Relaxed structures: BeAg2SnSe4

In BeAg2SnSe4, one Be atom in 4 was replaced by B, Cu or Zn. All runs used one cell of 32 atoms, in which the atoms and the lattice relaxed.

B substituting for Be in BeAg2SnSe4 (I-42m), 1 in 4, relaxed in r2SCAN (VASP):
{"group": "I-4m2", "cell": {"a": 7.909, "c": 24.979}, "sites": [["Ag", "16j", 0.2434, 0.2496, 0.8758], ["B", "2a", 0, 0, 0], ["Be", "2b", 0, 0, 0.5], ["Be", "2c", 0, 0.5, 0.25], ["Be", "2d", 0, 0.5, 0.75], ["Se", "8i", 0, 0.2011, 0.0535], ["Se", "8i", 0, 0.2256, 0.556], ["Se", "8i", 0, 0.2713, 0.8043], ["Se", "8i", 0, 0.2785, 0.3082], ["Sn", "4e", 0, 0, 0.2532], ["Sn", "4f", 0, 0.5, 0.0018]]}

B substituting for Be in BeAg2SnSe4 (I-42m), 1 in 4, relaxed in PBEsol (VASP):
{"group": "I-4m2", "cell": {"a": 7.899, "c": 24.346}, "sites": [["Ag", "16j", 0.2435, 0.2491, 0.8759], ["B", "2a", 0, 0, 0], ["Be", "2b", 0, 0, 0.5], ["Be", "2c", 0, 0.5, 0.25], ["Be", "2d", 0, 0.5, 0.75], ["Se", "8i", 0, 0.2005, 0.0549], ["Se", "8i", 0, 0.2235, 0.5573], ["Se", "8i", 0, 0.2733, 0.8055], ["Se", "8i", 0, 0.2817, 0.3098], ["Sn", "4e", 0, 0, 0.2537], ["Sn", "4f", 0, 0.5, 0.0016]]}

Cu substituting for Be in BeAg2SnSe4 (I-42m), 1 in 4, relaxed in r2SCAN (VASP):
{"group": "I-4m2", "cell": {"a": 7.894, "c": 25.36}, "sites": [["Ag", "16j", 0.2435, 0.2451, 0.6252], ["Be", "2b", 0, 0, 0.5], ["Be", "2c", 0, 0.5, 0.25], ["Be", "2d", 0, 0.5, 0.75], ["Cu", "2a", 0, 0, 0], ["Se", "8i", 0, 0.2292, 0.5543], ["Se", "8i", 0, 0.2319, 0.0602], ["Se", "8i", 0, 0.2709, 0.3045], ["Se", "8i", 0, 0.2768, 0.8068], ["Sn", "4e", 0, 0, 0.2476], ["Sn", "4f", 0, 0.5, 0.0041]]}

Cu substituting for Be in BeAg2SnSe4 (I-42m), 1 in 4, relaxed in PBEsol (VASP):
{"group": "I-4m2", "cell": {"a": 7.877, "c": 24.809}, "sites": [["Ag", "16j", 0.2441, 0.2453, 0.6254], ["Be", "2b", 0, 0, 0.5], ["Be", "2c", 0, 0.5, 0.25], ["Be", "2d", 0, 0.5, 0.75], ["Cu", "2a", 0, 0, 0], ["Se", "8i", 0, 0.2271, 0.5556], ["Se", "8i", 0, 0.2294, 0.0613], ["Se", "8i", 0, 0.2726, 0.3056], ["Se", "8i", 0, 0.2795, 0.8082], ["Sn", "4e", 0, 0, 0.2473], ["Sn", "4f", 0, 0.5, 0.0042]]}

Zn substituting for Be in BeAg2SnSe4 (I-42m), 1 in 4, relaxed in r2SCAN (VASP):
{"group": "I-4m2", "cell": {"a": 7.922, "c": 25.393}, "sites": [["Ag", "16j", 0.2377, 0.2462, 0.6263], ["Be", "2b", 0, 0, 0.5], ["Be", "2c", 0, 0.5, 0.25], ["Be", "2d", 0, 0.5, 0.75], ["Se", "8i", 0, 0.2288, 0.5541], ["Se", "8i", 0, 0.239, 0.0615], ["Se", "8i", 0, 0.2709, 0.3043], ["Se", "8i", 0, 0.2758, 0.8062], ["Sn", "4e", 0, 0, 0.2481], ["Sn", "4f", 0, 0.5, 0.0027], ["Zn", "2a", 0, 0, 0]]}

Zn substituting for Be in BeAg2SnSe4 (I-42m), 1 in 4, relaxed in PBEsol (VASP):
{"group": "I-4m2", "cell": {"a": 7.916, "c": 24.79}, "sites": [["Ag", "16j", 0.2394, 0.2462, 0.6265], ["Be", "2b", 0, 0, 0.5], ["Be", "2c", 0, 0.5, 0.25], ["Be", "2d", 0, 0.5, 0.75], ["Se", "8i", 0, 0.2263, 0.5556], ["Se", "8i", 0, 0.2377, 0.0629], ["Se", "8i", 0, 0.273, 0.3055], ["Se", "8i", 0, 0.2788, 0.8076], ["Sn", "4e", 0, 0, 0.2478], ["Sn", "4f", 0, 0.5, 0.0024], ["Zn", "2a", 0, 0, 0]]}
